Relaxed structures from a DFT study of interstitial H in amorphous InGaZnO4 (cooled at 3 K/ps)

They can include metastable forms and reference structures, such as a clean host or a free molecule. Learned potentials proposed many of the starting structures, and made any amorphous part.

A periodic cell (Ga24HIn24O96Zn24, charge +1), relaxed in r2SCAN:
169
Lattice="12.9457 0 0 0 12.9457 0 0 0 12.9457" pbc="T T T"
O 10.056 4.526 0.005
Zn 3.479 4.875 0.036
Zn 3.363 7.931 0.049
In 11.072 8.31 0.029
O 8.364 12.812 0.033
O 2.288 6.304 0.093
O 5.511 1.194 0.281
Zn 1.015 2.431 0.279
O 5.21 7.801 0.351
O 12.433 6.643 0.472
Ga 4.646 12.469 0.691
O 5.161 4.309 0.832
O 9.451 7.365 0.809
In 2.272 10.43 0.76
Ga 12.016 4.845 0.948
Ga 9.766 0.588 0.964
Zn 12.358 11.499 0.997
O 12.116 9.552 1.279
Zn 7.138 2.255 1.4
O 7.626 9.985 1.443
In 6.309 5.9 1.466
O 4.348 10.757 1.546
In 4.221 2.437 1.594
Ga 9.461 3.763 1.63
Zn 5.778 9.297 1.632
O 10.861 12.367 1.813
In 1.176 6.805 1.939
Ga 8.602 8.506 1.938
O 2.401 8.594 1.933
O 1.153 11.647 1.989
O 3.741 0.438 2.108
O 0.819 1.933 2.095
O 7.854 4.483 2.108
O 9.106 1.93 2.189
O 0.574 4.851 2.16
O 10.972 4.332 2.427
O 7.062 7.608 2.366
Zn 1.882 0.448 2.568
O 5.987 2.268 2.894
Ga 11.807 9.137 3.025
Ga 1.188 3.417 3.089
O 3.071 3.46 3.127
O 3.003 6.277 3.108
O 9.902 9.013 3.215
O 12.764 7.619 3.372
Ga 3.264 8.069 3.518
O 4.906 8.869 3.545
O 5.672 5.628 3.595
Zn 4.488 10.87 3.559
Zn 10.997 12.114 3.67
Ga 3.956 4.907 3.878
Zn 1.019 11.234 3.942
Ga 5.843 0.881 4.057
O 12.178 10.607 4.051
In 7.626 4.667 4.154
O 5.902 12.001 4.163
Zn 9.258 1.688 4.267
Zn 11.355 4.353 4.314
In 6.485 7.659 4.4
O 1.221 0.236 4.533
O 0.103 3.365 4.609
O 8.402 6.578 4.559
O 2.847 10.916 4.676
Ga 9.279 9.662 4.831
O 9.462 3.575 4.876
O 9.427 11.514 4.917
O 10.98 0.726 4.983
O 4.32 1.299 5.023
O 7.527 1.021 5.051
O 2.299 8.012 5.052
O 7.46 9.487 5.079
In 0.331 7.101 5.307
O 11.354 5.988 5.424
Zn 7.355 11.801 5.444
In 0.025 1.584 5.602
O 3.993 4.42 5.673
Ga 9.707 6.767 5.819
In 2.936 12.812 5.774
O 6.818 4.092 5.902
Ga 3.908 2.666 6.208
O 9.932 8.583 6.178
In 2.094 9.619 6.345
Ga 10.328 12.419 6.314
Zn 6.905 2.22 6.446
O 6.063 7.368 6.41
O 0.213 8.742 6.561
O 2.328 1.841 6.744
Ga 9.389 3.872 6.747
O 0.85 5.753 6.828
In 5.541 5.403 6.895
O 11.506 11.227 7.017
O 1.743 11.539 7.129
O 9.094 5.645 7.191
In 7.215 9.087 7.169
O 11.155 3.615 7.252
O 7.793 11.299 7.276
H 4.874 11.578 7.257
Zn 11.962 5.369 7.367
O 4.324 12.366 7.408
O 5.253 2.33 7.493
In 11.466 9.155 7.642
O 9.933 0.554 7.718
O 12.82 1.129 7.679
O 8.323 2.708 7.682
O 3.107 8.513 7.83
In 2.113 6.651 8.111
O 3.866 5.573 8.241
O 11.357 7.068 8.226
O 5.644 9.943 8.246
Zn 11.118 2.016 8.338
In 12.924 11.978 8.333
In 1.636 1.799 8.744
Zn 2.993 11.676 8.674
O 8.05 8.175 8.809
O 6.446 5.327 8.871
Zn 6.678 11.492 8.869
Ga 5.087 1.53 9.14
In 8.359 6.117 9.103
Ga 4.415 8.899 9.06
O 10.338 9.79 9.293
O 0.236 10.084 9.279
Ga 7.828 2.852 9.404
In 9.429 12.421 9.379
O 1.595 12.689 9.619
O 3.435 1.726 9.792
Ga 4.859 5.731 9.753
O 1.371 3.513 9.887
O 5.728 12.866 9.872
Ga 11.281 6.988 10.016
O 1.907 7.336 10.02
O 3.52 10.308 9.963
O 11.432 12.434 10.047
O 8.773 4.253 10.134
O 6.214 2.565 10.247
O 11.397 2.609 10.203
Ga 8.835 9.167 10.231
O 8.615 1.305 10.291
O 5.026 7.561 10.273
Zn 1.72 9.299 10.256
O 8.11 11.115 10.25
O 12.4 5.599 10.45
Ga 12.716 3.813 10.721
O 9.558 7.011 10.694
In 11.745 10.415 10.822
Zn 3.041 3.155 10.991
Zn 4.605 11.507 11.009
O 4.416 4.661 11.15
O 12.142 8.229 11.149
Zn 11.854 0.898 11.321
O 7.46 8.921 11.532
Ga 1.526 12.586 11.499
In 9.658 2.938 11.555
In 6.916 0.809 11.663
O 0.745 1.241 11.748
In 0.789 6.798 11.652
Ga 6.228 7.641 11.74
Zn 6.197 3.987 11.929
O 9.974 9.907 11.972
O 6.984 5.971 12.231
O 2.026 9.027 12.188
O 0.233 11.377 12.153
O 3.11 12.069 12.345
Zn 8.957 6.065 12.355
O 5.928 11.68 12.354
In 7.955 10.803 12.515
O 7.691 2.806 12.58
O 12.838 3.868 12.556
O 10.718 1.571 12.717
O 2.88 3.004 12.933

A periodic cell (Ga24HIn24O96Zn24, charge +1), relaxed in HSE06:
169
Lattice="12.9457 0 0 0 12.9457 0 0 0 12.9457" pbc="T T T"
O 10.04 4.521 0.005
Zn 3.486 4.882 0.018
In 11.084 8.324 0.034
O 8.368 12.803 0.007
O 2.276 6.304 0.096
Zn 3.352 7.925 0.064
O 5.511 1.196 0.273
Zn 1.026 2.445 0.271
O 5.209 7.823 0.342
O 12.438 6.644 0.489
Ga 4.644 12.477 0.685
O 5.164 4.323 0.831
O 9.461 7.38 0.786
In 2.302 10.435 0.787
Ga 9.759 0.583 0.952
Ga 12.023 4.848 0.959
Zn 12.358 11.484 1.004
O 12.106 9.545 1.298
Zn 7.137 2.245 1.405
O 7.629 9.964 1.407
In 6.331 5.886 1.474
In 4.217 2.442 1.581
Ga 9.459 3.76 1.626
Zn 5.778 9.302 1.622
O 4.35 10.772 1.554
O 10.86 12.38 1.812
Ga 8.607 8.501 1.926
O 2.406 8.584 1.944
In 1.179 6.801 1.952
O 1.16 11.636 1.99
O 3.725 0.456 2.074
O 0.837 1.946 2.088
O 7.859 4.475 2.133
O 9.102 1.927 2.177
O 0.569 4.857 2.181
O 10.969 4.326 2.418
O 7.078 7.59 2.362
Zn 1.874 0.447 2.564
O 5.965 2.25 2.88
Ga 11.805 9.128 3.038
Ga 1.196 3.417 3.092
O 3.077 3.471 3.114
O 2.993 6.276 3.141
O 9.897 9.011 3.21
O 12.78 7.624 3.388
Ga 3.267 8.065 3.526
O 4.911 8.861 3.537
O 5.676 5.627 3.591
Zn 4.49 10.862 3.575
Zn 10.978 12.096 3.667
Ga 3.962 4.904 3.882
Zn 1.021 11.237 3.946
O 12.178 10.604 4.047
Ga 5.835 0.881 4.058
O 5.912 12.005 4.139
In 7.638 4.682 4.17
Zn 9.251 1.691 4.267
Zn 11.371 4.354 4.304
In 6.491 7.652 4.384
O 1.223 0.234 4.541
O 0.104 3.333 4.604
O 8.41 6.576 4.569
O 2.851 10.925 4.698
Ga 9.278 9.647 4.832
O 9.462 3.575 4.884
O 9.428 11.496 4.929
O 10.971 0.707 4.993
O 7.516 1.033 5.043
O 4.314 1.279 5.03
O 2.302 8.04 5.055
O 7.468 9.454 5.077
In 0.348 7.125 5.319
O 11.376 5.986 5.416
Zn 7.354 11.798 5.422
In 0.006 1.56 5.588
O 4.003 4.401 5.673
Ga 9.73 6.761 5.812
In 2.924 12.811 5.791
O 6.806 4.109 5.897
O 9.975 8.57 6.149
Ga 3.917 2.651 6.214
Ga 10.319 12.406 6.328
Zn 6.921 2.241 6.447
O 6.042 7.365 6.379
In 2.102 9.622 6.361
O 0.218 8.765 6.557
O 2.342 1.832 6.757
Ga 9.412 3.874 6.752
O 0.875 5.79 6.833
In 5.531 5.414 6.885
O 11.481 11.22 7.059
O 1.726 11.533 7.132
O 9.117 5.645 7.187
In 7.167 9.085 7.154
O 7.751 11.272 7.243
O 11.17 3.618 7.254
H 4.851 11.573 7.285
Zn 11.988 5.37 7.357
O 4.299 12.356 7.422
O 5.264 2.302 7.488
In 11.467 9.139 7.627
O 9.924 0.554 7.72
O 12.826 1.116 7.662
O 8.329 2.733 7.69
O 3.096 8.518 7.849
In 2.121 6.662 8.137
O 3.873 5.596 8.241
O 11.392 7.06 8.223
Zn 11.137 2.017 8.331
O 5.628 9.937 8.253
In 12.918 11.97 8.341
In 1.636 1.79 8.736
Zn 2.963 11.669 8.685
O 8.045 8.173 8.764
O 6.45 5.343 8.852
Zn 6.691 11.48 8.862
Ga 5.091 1.518 9.137
In 8.36 6.121 9.078
Ga 4.403 8.906 9.078
O 10.391 9.656 9.325
O 0.246 10.106 9.307
Ga 7.812 2.876 9.405
In 9.424 12.502 9.421
O 1.576 12.703 9.624
Ga 4.872 5.741 9.746
O 3.437 1.727 9.769
O 1.35 3.485 9.885
O 5.747 12.865 9.872
Ga 11.283 7.015 10.009
O 1.89 7.33 10.043
O 3.518 10.314 9.972
O 11.414 12.429 10.047
O 8.753 4.265 10.143
O 6.207 2.566 10.24
O 11.384 2.613 10.207
Ga 8.831 9.149 10.195
O 8.159 11.113 10.21
O 8.597 1.332 10.3
O 5.033 7.564 10.274
Zn 1.713 9.297 10.292
O 12.383 5.601 10.462
Ga 12.704 3.815 10.722
O 9.55 7.003 10.659
In 11.732 10.411 10.818
Zn 3.047 3.152 10.971
Zn 4.601 11.52 11.017
O 4.42 4.669 11.134
O 12.151 8.218 11.172
Zn 11.853 0.902 11.326
O 7.457 8.934 11.491
Ga 1.508 12.576 11.506
In 9.645 2.949 11.555
In 6.909 0.818 11.67
In 0.771 6.772 11.663
Ga 6.231 7.654 11.747
O 0.738 1.228 11.769
Zn 6.195 3.996 11.937
O 9.986 9.92 11.986
O 0.193 11.392 12.143
O 6.985 5.99 12.249
O 2.048 9.065 12.214
Zn 8.966 6.075 12.336
O 3.101 12.072 12.345
O 5.933 11.682 12.356
In 7.968 10.797 12.492
O 7.684 2.807 12.581
O 12.833 3.878 12.558
O 10.688 1.571 12.699
O 2.892 3.015 12.918

A periodic cell (Ga24HIn24O96Zn24, charge +1), relaxed in r2SCAN:
169
Lattice="12.9457 0 0 0 12.9457 0 0 0 12.9457" pbc="T T T"
Zn 3.468 4.838 0.046
In 11.123 8.297 0.039
O 5.493 1.136 0.13
O 2.315 6.291 0.091
Zn 3.393 7.913 0.064
Zn 1.043 2.388 0.254
O 8.234 12.889 0.269
O 5.239 7.796 0.367
O 12.451 6.614 0.459
Ga 4.662 12.427 0.627
O 9.486 7.362 0.804
In 2.325 10.409 0.764
Ga 9.843 0.577 0.943
O 5.145 4.337 0.88
Ga 12.016 4.803 0.925
Zn 12.428 11.473 0.968
Zn 7.237 1.669 1.244
O 12.17 9.533 1.287
Ga 9.416 3.713 1.529
In 6.342 5.912 1.494
O 7.687 9.989 1.525
O 4.394 10.736 1.549
In 4.317 2.408 1.556
Zn 5.827 9.281 1.651
O 10.913 12.321 1.765
In 1.187 6.789 1.932
O 2.431 8.579 1.931
Ga 8.659 8.481 1.968
O 1.209 11.641 1.981
O 3.802 0.416 2.061
O 0.871 1.912 2.083
O 7.936 4.606 2.098
O 9.171 1.905 2.175
O 0.571 4.841 2.16
O 10.94 4.291 2.364
O 7.09 7.634 2.395
Zn 1.96 0.446 2.565
O 6.119 2.108 2.742
Ga 11.868 9.143 3.039
Ga 1.245 3.41 3.052
O 3.134 3.446 3.084
O 3.02 6.27 3.085
O 9.962 9.005 3.243
O 12.804 7.613 3.38
Ga 3.302 8.055 3.509
O 5.706 5.655 3.613
O 4.941 8.864 3.572
Zn 4.544 10.872 3.563
Zn 11.089 12.12 3.619
Ga 3.994 4.909 3.832
Ga 5.909 0.87 4.043
Zn 1.107 11.256 3.955
In 7.72 4.702 4.128
O 12.258 10.619 4.051
Zn 9.325 1.706 4.222
Zn 11.393 4.351 4.239
O 5.953 11.992 4.203
In 6.534 7.689 4.438
O 1.349 0.238 4.543
O 0.155 3.382 4.573
O 8.458 6.625 4.557
O 2.93 10.926 4.71
O 11.096 0.734 4.899
O 9.51 3.574 4.881
Ga 9.348 9.661 4.858
O 9.496 11.516 4.913
O 7.594 1.033 5.04
O 4.399 1.326 5.016
O 2.337 8.006 5.043
O 7.526 9.519 5.174
In 0.383 7.086 5.31
O 11.407 5.97 5.407
Zn 7.481 11.833 5.407
In 0.16 1.614 5.584
O 3.984 4.456 5.637
O 6.829 4.097 5.828
Ga 9.775 6.768 5.808
In 3.055 12.821 5.838
Ga 3.94 2.702 6.182
O 9.989 8.58 6.209
Ga 10.47 12.465 6.237
In 2.157 9.605 6.35
Zn 6.965 2.237 6.423
O 6.145 7.365 6.456
O 0.27 8.719 6.582
O 2.332 1.911 6.7
Ga 9.431 3.845 6.756
In 5.55 5.4 6.818
O 0.893 5.741 6.84
O 11.531 11.216 7.016
O 1.829 11.522 7.142
O 9.119 5.636 7.153
O 11.191 3.611 7.258
In 7.285 9.101 7.25
O 7.766 11.443 7.347
Zn 12.006 5.351 7.362
O 5.299 2.464 7.474
O 9.936 0.623 7.569
O 12.855 1.112 7.644
O 4.338 12.711 7.612
In 11.529 9.141 7.674
O 8.285 2.8 7.75
O 3.196 8.46 7.789
Zn 6 11.8 8.034
In 2.172 6.63 8.111
O 3.951 5.569 8.238
O 11.343 7.032 8.238
Zn 11.143 1.994 8.318
In 0.013 11.969 8.319
O 5.758 9.893 8.39
In 1.65 1.804 8.722
Zn 3.051 11.722 8.69
O 6.533 5.173 8.842
O 8.061 8.149 8.888
Ga 5.02 1.373 8.976
In 8.501 6.157 9.07
Ga 4.445 8.86 9.066
Ga 7.374 3.426 9.206
In 9.278 12.443 9.159
O 10.33 9.706 9.309
O 0.226 10.059 9.253
O 1.586 12.678 9.615
O 3.437 1.704 9.758
Ga 4.919 5.675 9.761
O 5.763 12.767 9.825
O 1.39 3.496 9.899
O 3.518 10.271 9.93
O 11.343 12.407 9.924
Ga 11.353 6.997 10.033
O 1.941 7.337 10.009
H 7.264 10.991 9.999
O 6.152 2.476 10.145
O 8.706 4.325 10.138
O 11.397 2.607 10.166
O 8.657 1.107 10.349
O 5.113 7.498 10.252
Zn 1.715 9.303 10.265
O 8.171 11.065 10.331
Ga 8.936 9.02 10.371
O 12.438 5.587 10.455
Ga 12.723 3.785 10.727
O 9.625 7.057 10.744
In 11.715 10.447 10.783
Zn 3.109 3.112 10.975
Zn 4.656 11.446 10.956
Zn 11.814 0.845 11.227
O 4.492 4.622 11.167
O 12.194 8.246 11.157
In 9.546 2.821 11.393
In 6.901 0.812 11.472
Ga 1.532 12.571 11.488
In 0.83 6.78 11.649
O 7.488 8.922 11.601
O 0.699 1.198 11.744
Ga 6.265 7.624 11.763
O 9.983 9.907 11.998
Zn 6.21 3.957 12.08
O 0.222 11.357 12.103
O 2.059 9.009 12.188
O 7.015 5.963 12.265
O 5.955 11.587 12.328
O 3.125 12.024 12.312
Zn 8.991 6.005 12.377
O 10.693 1.532 12.627
O 7.679 2.764 12.57
O 12.895 3.857 12.553
In 7.979 10.833 12.624
O 2.92 2.962 12.914
O 10.056 4.433 12.852

A periodic cell (Ga24HIn24O96Zn24, charge +1), relaxed in HSE06:
169
Lattice="12.9457 0 0 0 12.9457 0 0 0 12.9457" pbc="T T T"
Zn 3.478 4.844 0.03
In 11.127 8.305 0.041
O 5.486 1.13 0.111
O 2.304 6.287 0.098
Zn 3.383 7.905 0.086
Zn 1.06 2.403 0.255
O 8.238 12.881 0.26
O 5.238 7.818 0.357
O 12.459 6.616 0.477
Ga 4.654 12.428 0.617
O 9.492 7.377 0.787
In 2.342 10.408 0.778
Ga 9.837 0.577 0.944
O 5.148 4.356 0.887
Ga 12.035 4.808 0.941
Zn 12.429 11.464 0.984
Zn 7.235 1.656 1.231
O 12.147 9.53 1.297
In 4.316 2.412 1.542
Ga 9.421 3.718 1.539
In 6.361 5.904 1.507
O 7.687 9.968 1.489
Zn 5.823 9.286 1.646
O 4.384 10.744 1.552
O 10.922 12.346 1.775
In 1.192 6.784 1.949
O 2.433 8.569 1.939
O 3.785 0.432 2.023
Ga 8.66 8.479 1.961
O 1.218 11.624 1.985
O 0.89 1.922 2.083
O 7.941 4.6 2.123
O 9.169 1.911 2.169
O 0.577 4.843 2.181
O 10.946 4.298 2.361
O 7.102 7.621 2.396
Zn 1.953 0.439 2.562
O 6.101 2.085 2.718
Ga 11.864 9.134 3.045
Ga 1.255 3.407 3.061
O 3.143 3.455 3.074
O 3.012 6.273 3.116
O 9.958 9.001 3.236
O 12.818 7.618 3.391
Ga 3.302 8.055 3.518
O 5.709 5.655 3.611
O 4.944 8.856 3.566
Zn 4.535 10.863 3.572
Zn 11.069 12.105 3.63
Ga 4 4.909 3.832
Ga 5.9 0.866 4.033
O 12.256 10.614 4.043
Zn 1.106 11.253 3.96
In 7.733 4.718 4.144
O 5.964 11.992 4.148
Zn 9.311 1.712 4.222
Zn 11.41 4.352 4.238
In 6.538 7.681 4.428
O 1.343 0.232 4.551
O 0.155 3.349 4.572
O 8.466 6.622 4.571
O 2.932 10.933 4.735
O 11.079 0.716 4.927
O 9.511 3.578 4.887
Ga 9.35 9.642 4.858
O 9.498 11.496 4.925
O 7.578 1.042 5.024
O 4.388 1.301 5.01
O 2.333 8.037 5.043
O 7.539 9.472 5.158
In 0.39 7.118 5.323
O 11.426 5.974 5.402
Zn 7.464 11.807 5.365
In 0.141 1.586 5.575
O 3.997 4.437 5.631
O 6.829 4.12 5.829
Ga 9.794 6.768 5.806
In 3.038 12.82 5.852
Ga 3.944 2.683 6.172
O 10.036 8.572 6.184
Ga 10.45 12.447 6.261
Zn 6.975 2.256 6.411
O 6.127 7.358 6.433
In 2.16 9.607 6.368
O 0.267 8.751 6.573
O 2.336 1.903 6.7
Ga 9.446 3.856 6.757
In 5.538 5.406 6.808
O 0.909 5.778 6.842
O 11.525 11.22 7.048
O 1.82 11.517 7.148
O 9.151 5.644 7.161
In 7.248 9.109 7.236
O 11.198 3.618 7.262
Zn 12.023 5.358 7.35
O 7.687 11.379 7.269
O 5.301 2.436 7.45
O 9.931 0.599 7.605
O 12.86 1.106 7.636
O 4.32 12.708 7.619
O 8.295 2.815 7.74
In 11.532 9.141 7.671
O 3.17 8.457 7.809
Zn 5.972 11.769 8.029
In 2.175 6.627 8.135
O 3.956 5.584 8.237
O 11.389 7.041 8.242
Zn 11.16 2.004 8.314
In 0.016 11.964 8.33
O 5.727 9.864 8.383
In 1.651 1.803 8.709
Zn 3.032 11.722 8.7
O 6.532 5.173 8.828
O 8.08 8.151 8.843
Ga 5.016 1.353 8.951
In 8.487 6.159 9.055
Ga 4.426 8.85 9.08
Ga 7.376 3.424 9.195
O 10.364 9.664 9.326
O 0.231 10.072 9.275
In 9.341 12.507 9.254
O 1.573 12.691 9.621
O 3.438 1.71 9.725
Ga 4.93 5.675 9.754
O 5.767 12.757 9.82
O 1.372 3.47 9.901
O 3.515 10.27 9.934
Ga 11.358 7.003 10.031
O 1.927 7.325 10.027
H 7.304 11.074 9.974
O 11.364 12.41 9.96
O 6.15 2.46 10.104
O 8.688 4.332 10.135
O 11.389 2.614 10.176
O 5.114 7.491 10.256
Ga 8.94 9.007 10.346
Zn 1.715 9.298 10.285
O 8.208 11.094 10.306
O 8.643 1.146 10.373
O 12.434 5.59 10.478
Ga 12.716 3.788 10.735
O 9.62 7.048 10.713
In 11.719 10.437 10.79
Zn 3.12 3.099 10.961
Zn 4.662 11.441 10.96
O 4.502 4.62 11.154
O 12.193 8.234 11.175
Zn 11.828 0.873 11.257
In 9.534 2.842 11.406
In 6.878 0.839 11.463
Ga 1.521 12.556 11.494
O 7.482 8.939 11.553
In 0.821 6.776 11.665
O 0.708 1.183 11.776
Ga 6.266 7.641 11.767
O 9.982 9.903 11.99
Zn 6.213 3.988 12.096
O 0.202 11.359 12.105
O 2.067 9.025 12.209
O 7.015 5.985 12.283
O 5.955 11.577 12.336
O 3.119 12.015 12.309
Zn 8.995 6.017 12.365
O 10.665 1.539 12.624
O 7.657 2.764 12.558
O 12.881 3.854 12.562
In 7.977 10.833 12.606
O 2.935 2.973 12.902
O 10.03 4.43 12.857

A periodic cell (Ga24HIn24O96Zn24, charge +1), relaxed in r2SCAN:
169
Lattice="12.9457 0 0 0 12.9457 0 0 0 12.9457" pbc="T T T"
Zn 3.445 4.867 0.045
O 5.442 1.142 0.14
O 2.285 6.317 0.108
Zn 3.366 7.936 0.062
In 11.114 8.402 0.115
O 8.187 12.941 0.227
Zn 1.026 2.393 0.288
O 5.219 7.836 0.341
O 12.43 6.658 0.504
Ga 4.628 12.426 0.675
O 9.497 7.409 0.849
In 2.238 10.418 0.804
Ga 9.792 0.57 0.947
O 5.129 4.342 0.863
Ga 12.027 4.852 0.976
Zn 12.356 11.468 0.978
Zn 7.199 1.731 1.206
O 12.263 9.532 1.388
In 4.29 2.43 1.548
In 6.326 5.913 1.461
O 7.644 10.023 1.48
Ga 9.43 3.751 1.603
Zn 5.789 9.34 1.601
O 4.323 10.743 1.595
O 10.874 12.355 1.8
In 1.159 6.832 1.966
Ga 8.624 8.544 1.964
O 2.4 8.597 1.957
O 1.157 11.677 2.022
O 3.811 0.436 2.123
O 0.868 1.923 2.119
O 7.916 4.612 2.102
O 9.149 1.93 2.163
O 0.576 4.873 2.198
O 10.953 4.329 2.41
O 7.073 7.641 2.359
Zn 1.957 0.453 2.605
O 6.101 2.124 2.735
Ga 1.233 3.429 3.076
O 3.12 3.458 3.099
O 3.014 6.295 3.099
Ga 11.836 9.161 3.118
O 9.912 9.064 3.266
O 12.751 7.612 3.433
Ga 3.264 8.078 3.54
O 5.705 5.631 3.58
O 4.911 8.867 3.562
Zn 4.516 10.855 3.597
Zn 11.049 12.125 3.639
Ga 3.981 4.929 3.825
Ga 5.843 0.843 3.987
Zn 1.073 11.264 3.982
In 7.689 4.73 4.128
O 12.212 10.647 4.129
Zn 9.257 1.724 4.193
Zn 11.389 4.367 4.29
O 5.917 11.98 4.255
In 6.474 7.656 4.369
O 1.343 0.228 4.582
O 0.143 3.386 4.6
O 8.416 6.651 4.593
O 2.901 10.917 4.748
O 9.492 3.588 4.841
O 11.049 0.742 4.936
Ga 9.275 9.665 4.901
O 9.424 11.525 4.944
O 7.542 1.048 5.003
O 4.354 1.317 4.999
O 2.281 8.025 5.06
O 7.454 9.501 5.221
O 11.358 5.984 5.445
In 0.329 7.12 5.366
Zn 7.414 11.896 5.514
In 0.166 1.611 5.598
O 4.001 4.449 5.618
O 6.952 4.142 5.915
Ga 9.731 6.785 5.853
In 3.068 12.795 5.877
Ga 3.851 2.702 6.138
O 9.976 8.595 6.223
Ga 10.425 12.459 6.225
Zn 6.792 2.25 6.327
O 5.953 7.265 6.34
In 2.123 9.61 6.386
O 0.199 8.796 6.585
O 2.271 1.908 6.701
Ga 9.33 3.875 6.704
In 5.513 5.3 6.915
O 0.823 5.759 6.881
O 9.093 5.639 7.2
In 7.057 8.852 7.167
O 11.407 11.278 7.152
O 1.824 11.531 7.197
O 11.097 3.635 7.255
O 5.207 2.505 7.422
Zn 11.924 5.38 7.394
O 7.84 11.707 7.442
H 9.179 1.341 7.491
O 9.96 0.684 7.629
O 8.335 2.523 7.558
O 4.388 12.726 7.646
O 12.833 1.119 7.671
In 11.474 9.154 7.736
O 3.123 8.443 7.82
In 2.107 6.607 8.175
O 3.852 5.518 8.287
O 11.344 7.075 8.284
O 5.658 9.858 8.258
Zn 6.133 11.734 8.328
Zn 11.278 2.116 8.393
In 0.008 11.97 8.368
In 1.63 1.82 8.746
Zn 3.086 11.772 8.728
O 7.988 8.082 8.792
Ga 4.958 1.344 8.912
O 6.449 5.316 8.857
In 8.379 6.017 9.142
Ga 4.374 8.869 9.083
In 9.264 12.259 9.188
Ga 7.763 2.698 9.31
O 10.206 9.784 9.345
O 0.129 10.064 9.299
O 1.58 12.684 9.65
O 3.413 1.736 9.746
Ga 4.885 5.699 9.771
O 1.377 3.518 9.916
O 11.317 12.439 9.928
O 5.618 12.749 9.923
O 6.139 2.387 10.044
O 8.762 4.078 9.971
O 1.897 7.387 10.043
O 3.486 10.283 9.956
Ga 11.255 6.958 10.081
Ga 8.575 9.268 10.089
O 8.58 1.172 10.177
O 11.423 2.638 10.237
O 5.049 7.542 10.284
Zn 1.663 9.345 10.28
O 8.077 11.096 10.389
O 12.449 5.619 10.492
O 9.545 6.819 10.706
Ga 12.745 3.832 10.786
In 11.627 10.475 10.846
Zn 3.108 3.128 10.98
Zn 4.634 11.381 11.051
Zn 11.822 0.847 11.242
O 4.475 4.627 11.177
O 12.065 8.257 11.183
In 6.824 0.734 11.482
In 9.596 2.899 11.506
Ga 1.518 12.581 11.527
O 7.581 8.842 11.611
In 0.782 6.875 11.69
O 0.695 1.218 11.764
Ga 6.258 7.635 11.75
Zn 6.193 3.969 12.008
O 0.204 11.377 12.131
O 1.987 9.018 12.214
O 6.998 5.962 12.256
O 10.139 10.178 12.317
Zn 8.98 6.09 12.44
O 5.918 11.56 12.422
O 3.087 12.018 12.371
O 7.631 2.747 12.485
O 10.659 1.498 12.62
O 12.842 3.848 12.614
In 8.027 10.85 12.565
O 2.889 2.986 12.921
O 10.019 4.472 12.915
